Relaxed structures from a DFT study of interstitial H near the interface of Hf0.5Zr0.5O2/SiO2 on Si(001)

They can include metastable forms and reference structures, such as a clean host or a free molecule. Learned potentials proposed many of the starting structures, and made any amorphous part.

A periodic cell (H5Hf17O130Si122Zr16, net moment 1 μB), relaxed in r2SCAN:
290
Lattice="10.8885 0 0 0 10.8885 0 1.0861 -0.355 38.0228" pbc="T T T"
O 2.846 2.759 0.129
O 8.309 8.135 0.184
Si 4.025 3.886 0.272
Si 9.453 9.292 0.25
Si 1.588 1.757 0.406
Si 2 7.075 0.375
Si 4.1 9.414 0.411
Si 7.192 6.992 0.483
Si 7.507 1.821 0.563
Si 9.181 3.6 0.594
Si 0.234 8.175 1.532
Si 2.824 0.081 1.605
Si 5.671 2.818 1.636
Si 8.483 0.043 1.708
Si 3.024 5.488 1.716
Si 5.629 8.22 1.734
Si 0.099 2.786 1.846
Si 8.297 5.406 1.781
Si 4.266 1.423 2.956
Si 9.763 6.822 2.976
Si 1.524 9.559 2.988
Si 7.029 9.6 3.039
Si 1.554 4.184 3.065
Si 4.34 6.829 3.122
Si 9.782 1.317 3.192
Si 6.925 4.126 3.155
Si 5.627 0.078 4.354
Si 8.348 2.728 4.442
Si 2.926 2.768 4.374
Si 0.184 5.514 4.412
Si 2.907 8.216 4.372
Si 8.397 8.192 4.364
Si 0.256 -0.028 4.493
Si 5.644 5.492 4.53
Si 1.534 6.87 5.743
Si 4.282 9.598 5.723
Si 1.609 1.398 5.789
Si 6.981 1.383 5.784
Si 4.258 4.104 5.804
Si 9.734 4.112 5.778
Si 7.059 6.853 5.804
Si 9.731 9.518 5.796
Si 8.365 0.016 7.12
Si 0.22 2.748 7.139
Si 5.635 2.744 7.146
Si 2.848 5.48 7.077
Si 5.678 8.277 7.078
Si 2.953 0.038 7.158
Si 8.398 5.471 7.17
Si 0.204 8.179 7.162
Si 4.052 7.085 8.249
Si 4.323 1.386 8.532
Si 9.736 1.364 8.49
Si 7.07 4.031 8.495
Si 1.572 4.128 8.51
Si 9.756 6.819 8.545
Si 1.552 9.567 8.499
Si 7.037 9.562 8.518
H 4.942 6.101 9.198
Si 11.057 -0.006 9.843
Si 2.971 2.786 9.849
Si 5.705 0.035 9.883
Si 8.387 2.689 9.876
Si 11.106 5.45 9.899
Si 2.904 8.249 9.876
Si 8.38 8.181 9.885
Si 5.911 5.193 10.118
Si 1.583 1.376 11.093
Si 9.707 4.082 11.222
Si 1.605 6.816 11.23
Si 4.375 9.537 11.212
Si 7.048 1.354 11.312
Si 7.068 6.823 11.3
Si 9.721 9.533 11.286
Si 4.332 4.026 11.361
Si 2.994 0.084 12.428
Si 11.086 2.65 12.454
Si 2.991 5.511 12.618
Si 8.397 5.456 12.641
Si 5.689 8.174 12.65
Si 11.133 8.169 12.6
Si 8.347 -0.048 12.719
Si 5.707 2.685 12.732
Si 1.561 4.03 13.73
Si 1.693 9.603 13.77
Si 4.306 1.274 13.991
Si 9.804 1.319 13.951
Si 9.79 6.811 13.99
Si 7.043 4.112 14.072
Si 4.272 6.907 14.069
Si 7.018 9.469 14.177
Si 2.648 2.505 15.094
Si 10.992 5.17 15.118
Si 0.576 0.178 15.189
Si 8.763 2.964 15.227
Si 5.87 5.76 15.339
Si 3.29 8.751 15.253
Si 5.112 10.359 15.291
Si 8.263 7.841 15.484
O 1.577 1.391 15.638
O 9.89 4.072 15.715
O 7.083 6.757 15.791
H 0.91 5.772 16.202
O 3.072 3.328 16.431
O 8.208 2.191 16.557
O 11.217 10.241 16.59
H 5.393 -0.105 16.693
O 5.111 5.423 16.743
O 2.493 8.627 16.715
O 8.918 8.116 16.974
Si 1.297 9.354 17.565
O 6.495 3.583 17.902
Si 7.871 2.739 18.043
Si 2.601 3.382 17.979
O 10.037 5.924 17.986
O 1.077 3.98 18.095
Si 5.318 4.664 18.146
Si 9.791 7.513 18.213
O 11.231 8.249 18.26
O 9.235 3.49 18.544
O 2.68 1.899 18.592
O 3.836 4.21 18.66
Si 10.515 4.514 18.655
O 1.989 10.257 18.717
O 7.439 1.539 19.009
O 5.937 5.597 19.317
Si 2.076 0.759 19.549
O 9.001 7.741 19.64
O 0.57 1.262 19.913
O 6.647 10.106 20.004
O 10.754 4.793 20.222
Si 7.524 0.572 20.287
O 9.119 0.268 20.453
Si 6.382 5.23 20.832
O 2.941 0.595 20.9
Si 10.383 1.037 21.074
O 7.837 4.592 21.097
Si 9.211 8.024 21.229
Hf 5.999 8.833 21.341
O 5.302 4.179 21.473
O 6.367 6.704 21.528
O 10.404 8.98 21.546
O 7.083 1.234 21.683
O 3.275 5.771 21.706
Zr 9.741 4.494 21.833
O 10.034 2.43 21.902
O 4.146 8.257 21.933
O 9.355 6.633 22.108
O 7.874 8.618 22.052
O 2.869 3.156 22.197
Si 3.908 4.377 22.234
O 1.552 7.685 22.192
O 11.02 0.296 22.372
Si 3.025 7.194 22.416
O 5.4 10.304 22.61
Hf 3.161 1.058 22.81
Zr 0.686 9.238 23.144
O 11.317 4.813 23.175
O 2.575 9.984 23.312
Zr 7.6 6.665 23.368
Hf 6.589 0.874 23.576
O 4.906 1.967 23.614
O 1.6 1.828 23.766
O 3.852 4.605 23.894
O 6.472 5.037 23.853
Hf 10.439 1.562 23.979
O 8.419 1.99 24.033
O 8.871 4.89 23.964
O 3.347 7.209 24.09
O 5.883 7.636 24.09
Hf 1.858 3.838 24.213
Zr 4.436 9.216 24.166
O 11.483 7.844 24.72
Zr 10.441 6.034 24.787
O 8.737 7.48 24.84
O 10.626 10.647 24.792
O 6.255 10.167 24.924
Hf 5.043 5.947 25.026
O 3.719 0.342 25.106
Zr 7.524 3.635 25.063
O 10.995 3.093 25.297
O 1.404 5.483 25.511
O 6.588 1.695 25.585
Zr 4.546 2.228 25.786
O 2.704 3.028 25.954
O 5.595 4.046 25.97
Hf 2.155 7.328 26.066
O 3.712 8.774 26.086
O 6.714 6.287 26.36
O 3.776 6.054 26.565
O 8.627 9.758 26.588
O 9.791 6.003 26.666
Zr 6.824 -0.242 26.812
Hf 8.306 7.595 26.843
Hf 10.53 10.451 26.84
O 1.459 0.797 26.916
O 1.267 9.131 26.928
O 8.002 3.758 26.969
Zr 3.024 10.483 26.965
O 9.933 1.481 27.109
Hf 0.922 2.735 27.203
O 4.718 0.885 27.402
O 6.516 8.798 27.623
Zr 6.496 4.934 27.942
O 1.888 6.877 28.104
O 9.956 7.929 28.111
O 7.289 1.141 28.245
O 10.392 3.932 28.266
O 2.238 3.764 28.391
Hf 8.88 2.516 28.46
O 4.899 3.651 28.478
Zr 3.351 5.474 28.557
O 8.021 6.184 28.609
Hf 9.953 5.869 28.829
O 5.209 6.404 28.921
O 10.603 10.343 28.933
O 2.769 9.71 28.951
Zr 11.708 8.521 29.057
Zr 5.608 1.885 29.267
O 0.899 1.872 29.428
O 7.289 3.475 29.471
Hf 5.771 8.333 29.46
O 5.409 10.47 29.716
O 3.724 1.502 29.955
O 11.069 6.934 30.204
Hf 2.342 2.957 30.281
O 9.245 1.887 30.355
O 2.904 5.092 30.452
O 7.377 8.205 30.455
Hf 3.607 10.363 30.592
Zr 10.876 0.495 30.67
O 9.536 4.688 30.803
O 4.41 8.473 30.97
O 0.898 9.369 30.979
O 5.827 2.525 31.323
Zr 7.907 3.261 31.488
O 1.966 0.871 31.68
O 1.031 3.689 31.721
Si 10.563 4.517 32.029
Si 7.702 8.422 32.022
O 7.065 4.973 32.145
O 3.478 3.362 32.159
Hf 11.155 7.871 32.227
O 2.387 7.221 32.337
O 9.164 7.865 32.291
O 9.87 0.126 32.391
O 7.455 9.973 32.383
Si 4.821 2.605 32.603
Zr 2.503 5.183 32.557
O 7.778 1.721 32.726
O 11.211 5.822 32.713
O 3.209 9.847 32.772
O 6.493 7.62 32.852
Si 8.388 0.262 33.018
O 4.272 1.119 32.989
O 4.724 5.963 33.043
Hf 4.052 7.965 33.034
Si 2.754 0.486 33.073
O 9.744 3.609 33.14
Si 6.371 5.966 33.18
O 5.432 3.339 33.926
O 11.195 8.735 34.011
O 1.926 0.791 34.391
O 2.424 5.23 34.52
O 8.226 0.077 34.639
O 7.186 5.85 34.587
Si 9.972 3.455 34.8
O 3.405 7.648 34.897
O 11.499 2.898 35.135
O 8.78 2.524 35.33
O 9.254 7.485 35.319
O 3.474 2.568 35.403
O 9.632 4.928 35.361
Si 10.747 8.165 35.443
Si 1.947 1.973 35.514
Si 5.1 2.829 35.456
Si 2.435 6.492 35.535
Si 7.794 1.265 35.646
O 6.184 1.602 35.616
Si 8.483 6.078 35.551
O 11.816 7.012 35.828
O 5.425 3.848 36.689
O 10.793 9.258 36.675
O 1.857 1.293 36.983
O 2.87 5.922 36.994
O 7.858 6.02 37.05
O 8.149 0.809 37.145
H 5.836 9.626 37.221
H 10.755 3.665 37.288
O 4.101 7.925 37.959

A periodic cell (H5Hf17O130Si122Zr16, charge -1), relaxed in r2SCAN:
290
Lattice="10.8885 0 0 0 10.8885 0 1.0861 -0.355 38.0228" pbc="T T T"
O 2.848 2.758 0.111
O 8.31 8.133 0.167
Si 4.024 3.886 0.28
Si 9.451 9.292 0.26
Si 1.591 1.758 0.414
Si 2 7.079 0.39
Si 4.098 9.414 0.425
Si 7.192 6.995 0.492
Si 7.504 1.822 0.579
Si 9.178 3.599 0.608
Si 0.232 8.177 1.545
Si 2.824 0.083 1.617
Si 5.667 2.822 1.647
Si 8.481 0.041 1.719
Si 3.023 5.487 1.726
Si 5.63 8.221 1.745
Si 8.293 5.409 1.789
Si 0.102 2.786 1.854
Si 4.262 1.431 2.969
Si 9.756 6.825 2.988
Si 1.522 9.562 3
Si 1.553 4.185 3.076
Si 4.338 6.831 3.132
Si 7.028 9.601 3.051
Si 9.782 1.318 3.201
Si 6.921 4.131 3.168
Si 5.623 0.079 4.361
Si 8.346 2.731 4.447
Si 2.923 2.772 4.386
Si 0.183 5.518 4.42
Si 2.905 8.218 4.376
Si 8.395 8.194 4.376
Si 0.255 -0.026 4.505
Si 5.642 5.494 4.544
Si 1.541 6.868 5.75
Si 4.282 9.591 5.731
Si 1.612 1.398 5.803
Si 6.984 1.382 5.789
Si 4.257 4.101 5.819
Si 9.735 4.109 5.785
Si 7.062 6.855 5.819
Si 9.733 9.516 5.809
Si 8.366 0.015 7.123
Si 0.221 2.749 7.144
Si 5.641 2.743 7.146
Si 2.848 5.483 7.081
Si 5.673 8.279 7.081
Si 2.956 0.032 7.163
Si 8.399 5.467 7.171
Si 0.211 8.176 7.167
Si 4.033 7.107 8.242
Si 4.324 1.386 8.533
Si 9.734 1.367 8.495
Si 7.072 4.029 8.494
Si 1.575 4.128 8.512
Si 9.754 6.819 8.545
Si 1.559 9.56 8.505
Si 7.038 9.56 8.519
H 4.945 6.106 9.185
Si 11.055 -0.008 9.835
Si 2.971 2.787 9.842
Si 5.705 0.032 9.882
Si 8.384 2.693 9.872
Si 11.108 5.45 9.898
Si 2.906 8.249 9.88
Si 8.378 8.181 9.879
Si 5.911 5.189 10.103
Si 1.585 1.375 11.085
Si 9.706 4.08 11.218
Si 1.607 6.816 11.23
Si 4.375 9.533 11.213
Si 7.05 1.356 11.308
Si 7.069 6.816 11.291
Si 9.718 9.533 11.28
Si 4.338 4.023 11.352
Si 2.994 0.084 12.416
Si 11.089 2.647 12.44
Si 2.994 5.506 12.606
Si 8.394 5.456 12.626
Si 5.693 8.169 12.638
Si 11.13 8.17 12.591
Si 8.348 -0.05 12.709
Si 5.707 2.689 12.719
Si 1.564 4.026 13.719
Si 1.695 9.6 13.76
Si 9.807 1.319 13.94
Si 4.309 1.276 13.977
Si 9.789 6.807 13.978
Si 7.047 4.111 14.06
Si 4.274 6.904 14.056
Si 7.021 9.464 14.164
Si 2.649 2.5 15.08
Si 10.995 5.167 15.102
Si 0.58 0.177 15.176
Si 8.767 2.967 15.21
Si 3.293 8.746 15.239
Si 5.875 5.758 15.324
Si 5.111 10.353 15.272
Si 8.262 7.837 15.47
O 1.583 1.387 15.639
O 9.893 4.072 15.714
O 7.083 6.755 15.795
H 0.908 5.765 16.194
O 3.077 3.32 16.424
O 8.207 2.198 16.548
O 11.218 10.244 16.585
H 5.39 -0.111 16.676
O 5.122 5.411 16.735
O 2.495 8.624 16.71
O 8.918 8.113 16.968
Si 1.3 9.354 17.551
O 6.496 3.572 17.927
Si 7.877 2.734 18.033
Si 2.605 3.378 17.966
O 10.041 5.923 17.991
O 1.081 3.975 18.096
Si 5.319 4.66 18.138
Si 9.793 7.515 18.202
O 11.232 8.253 18.258
O 9.238 3.486 18.545
O 2.684 1.899 18.594
Si 10.518 4.51 18.646
O 3.837 4.208 18.656
O 1.988 10.252 18.715
O 7.46 1.525 18.999
O 5.931 5.597 19.316
Si 2.078 0.755 19.541
O 9.006 7.74 19.638
O 0.571 1.259 19.912
O 6.652 10.1 20.001
O 10.755 4.785 20.219
Si 7.531 0.566 20.28
O 9.124 0.257 20.464
Si 6.379 5.224 20.826
O 2.94 0.593 20.897
Si 10.389 1.033 21.073
O 7.834 4.588 21.099
Si 9.212 8.017 21.226
Hf 6 8.824 21.332
O 5.301 4.174 21.474
O 6.363 6.696 21.531
O 10.4 8.975 21.557
O 7.084 1.232 21.674
O 3.275 5.767 21.712
Zr 9.742 4.49 21.825
O 10.037 2.425 21.903
O 4.146 8.253 21.934
O 7.872 8.607 22.048
O 9.355 6.626 22.107
O 2.865 3.155 22.198
Si 3.908 4.372 22.237
O 1.552 7.681 22.195
O 11.029 0.294 22.372
Si 3.025 7.191 22.419
O 5.414 10.291 22.604
Hf 3.157 1.055 22.805
Zr 0.687 9.236 23.146
O 11.314 4.81 23.175
O 2.578 9.981 23.308
Zr 7.597 6.657 23.365
Hf 6.593 0.87 23.566
O 4.911 1.959 23.599
O 1.601 1.827 23.77
O 3.855 4.596 23.899
O 6.469 5.03 23.859
Hf 10.44 1.561 23.977
O 8.42 1.986 24.03
O 8.868 4.887 23.967
O 3.346 7.205 24.092
O 5.883 7.629 24.093
Hf 1.856 3.836 24.214
Zr 4.438 9.215 24.165
O 11.481 7.844 24.723
Zr 10.439 6.033 24.784
O 8.734 7.478 24.837
O 10.626 10.647 24.793
O 6.256 10.166 24.922
Hf 5.043 5.944 25.031
O 3.721 0.339 25.099
Zr 7.521 3.63 25.065
O 10.993 3.091 25.297
O 1.402 5.485 25.509
O 6.586 1.695 25.577
Zr 4.538 2.223 25.768
O 2.697 3.031 25.959
O 5.593 4.045 25.983
Hf 2.154 7.329 26.069
O 3.714 8.772 26.087
O 6.711 6.291 26.364
O 3.773 6.053 26.568
O 8.624 9.761 26.588
O 9.791 6.006 26.665
Zr 6.815 -0.237 26.811
Hf 8.304 7.599 26.841
Hf 10.528 10.452 26.841
O 1.458 0.798 26.919
O 1.267 9.133 26.929
O 8.002 3.761 26.97
Zr 3.028 10.486 26.963
O 9.933 1.482 27.111
Hf 0.923 2.736 27.203
O 4.729 0.888 27.399
O 6.516 8.802 27.625
Zr 6.495 4.936 27.945
O 1.886 6.879 28.105
O 9.956 7.934 28.109
O 7.292 1.146 28.244
O 10.392 3.935 28.265
O 2.235 3.769 28.394
Hf 8.88 2.518 28.461
O 4.893 3.675 28.504
Zr 3.355 5.476 28.563
O 8.022 6.188 28.61
Hf 9.954 5.872 28.828
O 5.21 6.414 28.923
O 10.603 10.346 28.936
O 2.768 9.713 28.954
Zr 11.708 8.524 29.058
Zr 5.605 1.89 29.261
O 0.897 1.876 29.43
O 7.29 3.478 29.47
Hf 5.771 8.34 29.462
O 5.41 10.477 29.719
O 3.72 1.505 29.949
O 11.067 6.938 30.204
Hf 2.341 2.962 30.282
O 9.245 1.889 30.355
O 2.896 5.1 30.455
O 7.377 8.212 30.457
Hf 3.606 10.369 30.594
Zr 10.876 0.498 30.672
O 9.537 4.689 30.804
O 4.409 8.479 30.971
O 0.896 9.372 30.982
O 5.826 2.527 31.321
Zr 7.906 3.263 31.489
O 1.966 0.873 31.679
O 1.03 3.688 31.725
Si 10.562 4.517 32.032
Si 7.703 8.424 32.024
O 7.063 4.976 32.144
O 3.48 3.366 32.156
Hf 11.156 7.874 32.233
O 2.386 7.223 32.34
O 9.164 7.865 32.288
O 9.869 0.131 32.393
O 7.458 9.974 32.388
Si 4.822 2.608 32.603
Zr 2.502 5.184 32.565
O 7.777 1.722 32.722
O 11.212 5.823 32.712
O 3.206 9.849 32.773
O 6.494 7.622 32.853
Si 8.389 0.265 33.024
O 4.271 1.119 32.98
O 4.724 5.966 33.043
Hf 4.05 7.967 33.038
Si 2.752 0.489 33.074
O 9.741 3.613 33.141
Si 6.372 5.968 33.183
O 5.431 3.34 33.927
O 11.189 8.741 34.012
O 1.923 0.795 34.39
O 2.428 5.236 34.523
O 8.226 0.083 34.643
O 7.187 5.852 34.587
Si 9.971 3.458 34.806
O 3.404 7.652 34.896
O 11.498 2.9 35.132
O 8.774 2.528 35.325
O 9.251 7.489 35.313
O 3.471 2.571 35.392
O 9.631 4.933 35.359
Si 10.743 8.17 35.449
Si 1.947 1.975 35.52
Si 5.098 2.832 35.462
Si 2.435 6.497 35.544
O 6.182 1.603 35.612
Si 8.482 6.083 35.559
Si 7.793 1.269 35.656
O 11.812 7.012 35.816
O 5.424 3.852 36.688
O 10.795 9.26 36.678
O 1.859 1.293 36.983
O 2.866 5.931 37
O 7.854 6.025 37.051
O 8.149 0.816 37.151
H 5.831 9.628 37.233
H 10.739 3.656 37.292
O 4.1 7.927 37.96

A periodic cell (H5Hf17O130Si122Zr16, charge +1), relaxed in r2SCAN:
290
Lattice="10.8885 0 0 0 10.8885 0 1.0861 -0.355 38.0228" pbc="T T T"
O 2.864 2.753 0.157
O 8.332 8.141 0.212
Si 9.479 9.292 0.238
Si 4.051 3.873 0.264
Si 1.603 1.75 0.401
Si 2.029 7.071 0.354
Si 4.124 9.413 0.402
Si 7.531 1.826 0.541
Si 7.219 6.99 0.48
Si 9.204 3.607 0.58
Si 0.266 8.174 1.517
Si 2.844 0.074 1.601
Si 5.692 2.799 1.635
Si 8.51 0.055 1.687
Si 3.064 5.489 1.698
Si 5.651 8.216 1.728
Si 0.115 2.788 1.839
Si 8.33 5.406 1.782
Si 4.29 1.398 2.964
Si 1.598 4.178 3.034
Si 9.809 6.822 2.969
Si 1.548 9.551 2.986
Si 7.051 9.615 3.009
Si 6.944 4.123 3.138
Si 4.364 6.826 3.12
Si 9.799 1.32 3.183
Si 8.435 8.223 4.319
Si 5.645 0.045 4.372
Si 8.353 2.727 4.427
Si 2.944 2.758 4.363
Si 0.267 5.525 4.395
Si 2.933 8.211 4.376
Si 0.276 -0.027 4.481
Si 5.665 5.476 4.521
Si 9.809 4.09 5.71
Si 7.055 6.916 5.739
Si 1.621 1.392 5.785
Si 7.003 1.369 5.78
Si 4.254 4.106 5.797
Si 1.594 6.866 5.776
Si 9.752 9.526 5.785
Si 4.302 9.559 5.761
Si 8.644 5.699 6.944
Si 8.371 0.003 7.119
Si 0.229 2.741 7.144
Si 5.583 2.681 7.113
Si 2.914 5.484 7.141
Si 0.242 8.201 7.149
Si 5.673 8.21 7.149
Si 2.952 0.022 7.157
H 7.72 4.752 7.832
Si 9.722 1.366 8.48
Si 1.573 4.125 8.505
Si 4.297 6.819 8.495
Si 1.585 9.548 8.518
Si 7.034 9.561 8.518
Si 4.291 1.361 8.557
Si 9.811 6.878 8.58
Si 6.762 3.853 8.738
Si 11.056 -0.014 9.849
Si 5.692 0.019 9.895
Si 8.366 2.648 9.935
Si 2.945 2.786 9.865
Si 11.108 5.438 9.907
Si 5.592 5.473 9.941
Si 2.954 8.183 9.873
Si 8.361 8.192 9.901
Si 1.556 1.382 11.105
Si 9.679 4.096 11.23
Si 1.587 6.823 11.244
Si 4.35 9.533 11.226
Si 4.284 4.094 11.336
Si 7.001 6.817 11.261
Si 9.707 9.541 11.297
Si 7.013 1.324 11.353
Si 2.964 0.085 12.433
Si 11.054 2.656 12.466
Si 8.335 5.458 12.622
Si 11.11 8.175 12.606
Si 5.672 2.725 12.704
Si 2.946 5.519 12.656
Si 5.677 8.183 12.663
Si 8.33 -0.057 12.752
Si 1.515 4.039 13.753
Si 1.665 9.608 13.779
Si 4.272 1.306 13.97
Si 9.781 1.325 13.969
Si 9.734 6.819 13.966
Si 7.004 4.117 14.075
Si 4.251 6.923 14.082
Si 6.994 9.471 14.202
Si 2.62 2.517 15.106
Si 10.933 5.187 15.117
Si 0.554 0.18 15.206
Si 8.721 2.964 15.237
Si 3.272 8.773 15.261
Si 5.089 10.399 15.284
Si 5.838 5.765 15.356
Si 8.238 7.842 15.5
O 1.564 1.388 15.637
O 9.834 4.089 15.707
O 7.063 6.751 15.791
H 0.848 5.82 16.184
O 3.058 3.335 16.433
O 8.174 2.184 16.558
O 11.197 10.24 16.596
H 5.37 -0.052 16.681
O 2.481 8.643 16.715
O 5.079 5.431 16.752
O 8.913 8.11 16.97
Si 1.282 9.358 17.58
O 6.478 3.594 17.881
Si 2.583 3.384 17.987
O 10.02 5.918 17.982
Si 7.846 2.741 18.051
O 1.058 3.982 18.076
Si 5.3 4.668 18.158
Si 9.78 7.506 18.222
O 11.222 8.239 18.253
O 9.22 3.485 18.527
O 2.665 1.896 18.582
O 3.818 4.212 18.664
Si 10.498 4.51 18.66
O 1.974 10.261 18.722
O 7.402 1.548 19.015
O 5.928 5.599 19.318
Si 2.069 0.764 19.56
O 8.987 7.741 19.638
O 11.453 1.27 19.918
O 6.639 10.104 20
O 10.747 4.786 20.219
Si 7.513 0.57 20.288
O 9.113 0.278 20.426
Si 6.383 5.232 20.835
O 2.942 0.597 20.899
Si 10.37 1.04 21.073
O 7.837 4.589 21.081
Si 9.206 8.027 21.23
Hf 5.996 8.836 21.349
O 5.303 4.18 21.47
O 6.373 6.708 21.526
O 10.408 8.977 21.526
O 7.086 1.226 21.689
O 3.275 5.769 21.702
Zr 9.735 4.493 21.841
O 10.024 2.432 21.899
O 4.143 8.255 21.925
O 9.349 6.633 22.102
O 7.875 8.627 22.054
O 2.873 3.153 22.195
Si 3.909 4.377 22.234
O 1.55 7.682 22.187
O 10.996 0.291 22.37
Si 3.023 7.191 22.413
O 5.388 10.31 22.611
Hf 3.166 1.056 22.816
Zr 0.683 9.234 23.137
O 11.317 4.812 23.17
O 2.569 9.983 23.306
Zr 7.6 6.671 23.374
Hf 6.588 0.872 23.583
O 4.909 1.971 23.619
O 1.596 1.824 23.756
O 6.473 5.039 23.849
O 3.852 4.606 23.892
Hf 10.436 1.558 23.98
O 8.417 1.99 24.033
O 8.871 4.89 23.959
O 3.346 7.209 24.086
O 5.881 7.639 24.086
Hf 1.858 3.834 24.208
Zr 4.43 9.216 24.167
O 11.484 7.84 24.715
Zr 10.443 6.031 24.787
O 8.743 7.48 24.84
O 10.628 10.644 24.791
O 6.255 10.164 24.924
Hf 5.043 5.946 25.022
O 3.718 0.34 25.1
Zr 7.524 3.634 25.061
O 10.996 3.092 25.293
O 1.407 5.48 25.507
O 6.589 1.692 25.589
Zr 4.548 2.228 25.789
O 2.703 3.024 25.948
O 5.596 4.045 25.966
Hf 2.155 7.326 26.061
O 3.713 8.771 26.084
O 6.718 6.282 26.356
O 3.778 6.052 26.563
O 8.629 9.755 26.587
O 9.793 5.997 26.665
Zr 6.825 -0.248 26.812
Hf 8.308 7.593 26.843
Hf 10.531 10.449 26.836
O 1.461 0.795 26.916
O 1.268 9.127 26.925
O 8.003 3.753 26.968
Zr 3.025 10.48 26.963
O 9.936 1.479 27.106
Hf 0.924 2.733 27.196
O 4.719 0.878 27.401
O 6.522 8.789 27.622
Zr 6.498 4.93 27.938
O 1.885 6.87 28.101
O 9.959 7.924 28.111
O 7.293 1.134 28.246
O 10.395 3.926 28.266
O 2.242 3.759 28.389
Hf 8.881 2.511 28.456
O 4.903 3.64 28.471
Zr 3.351 5.471 28.55
O 8.023 6.178 28.609
Hf 9.955 5.864 28.825
O 5.211 6.396 28.919
O 2.772 9.701 28.946
O 10.607 10.339 28.932
Zr 11.711 8.517 29.051
Zr 5.612 1.878 29.262
O 0.905 1.867 29.43
O 7.292 3.469 29.471
Hf 5.78 8.323 29.457
O 5.411 10.457 29.711
O 3.731 1.492 29.96
O 11.071 6.931 30.206
Hf 2.35 2.95 30.276
O 9.248 1.881 30.354
O 2.911 5.088 30.451
O 7.385 8.197 30.458
Hf 3.61 10.352 30.586
Zr 10.882 0.49 30.665
O 9.54 4.679 30.806
O 4.417 8.463 30.97
O 0.911 9.364 30.975
O 5.837 2.513 31.324
Zr 7.914 3.251 31.482
O 1.974 0.865 31.684
O 1.042 3.685 31.719
Si 10.573 4.51 32.026
Si 7.71 8.418 32.022
O 3.488 3.357 32.159
O 7.08 4.963 32.158
Hf 11.163 7.863 32.213
O 2.396 7.215 32.337
O 9.172 7.865 32.301
O 9.88 0.118 32.391
O 7.459 9.97 32.383
Zr 2.511 5.178 32.546
Si 4.829 2.599 32.599
O 7.79 1.719 32.737
O 11.219 5.816 32.712
O 3.223 9.841 32.775
O 6.504 7.615 32.857
Si 8.399 0.256 33.013
O 4.28 1.118 33.005
O 4.736 5.956 33.048
Hf 4.064 7.959 33.024
Si 2.765 0.479 33.072
O 9.762 3.6 33.143
Si 6.382 5.962 33.183
O 5.441 3.333 33.926
O 11.217 8.72 34.01
O 1.94 0.783 34.397
O 2.428 5.219 34.518
O 8.244 0.067 34.639
O 7.197 5.849 34.597
Si 9.987 3.448 34.795
O 3.417 7.642 34.898
O 11.51 2.89 35.151
O 8.796 2.52 35.342
O 9.272 7.479 35.336
O 3.488 2.561 35.425
Si 5.115 2.817 35.447
O 9.648 4.92 35.367
Si 10.768 8.154 35.436
Si 1.961 1.966 35.511
Si 8.501 6.071 35.547
Si 2.449 6.483 35.522
Si 7.809 1.258 35.633
O 6.198 1.592 35.618
O 11.835 7.008 35.85
O 5.447 3.831 36.69
O 10.811 9.255 36.672
O 1.871 1.286 36.989
O 2.895 5.911 36.987
O 8.159 0.803 37.142
O 7.886 6.01 37.058
H 5.868 9.635 37.224
H 10.795 3.693 37.288
O 4.126 7.926 37.953
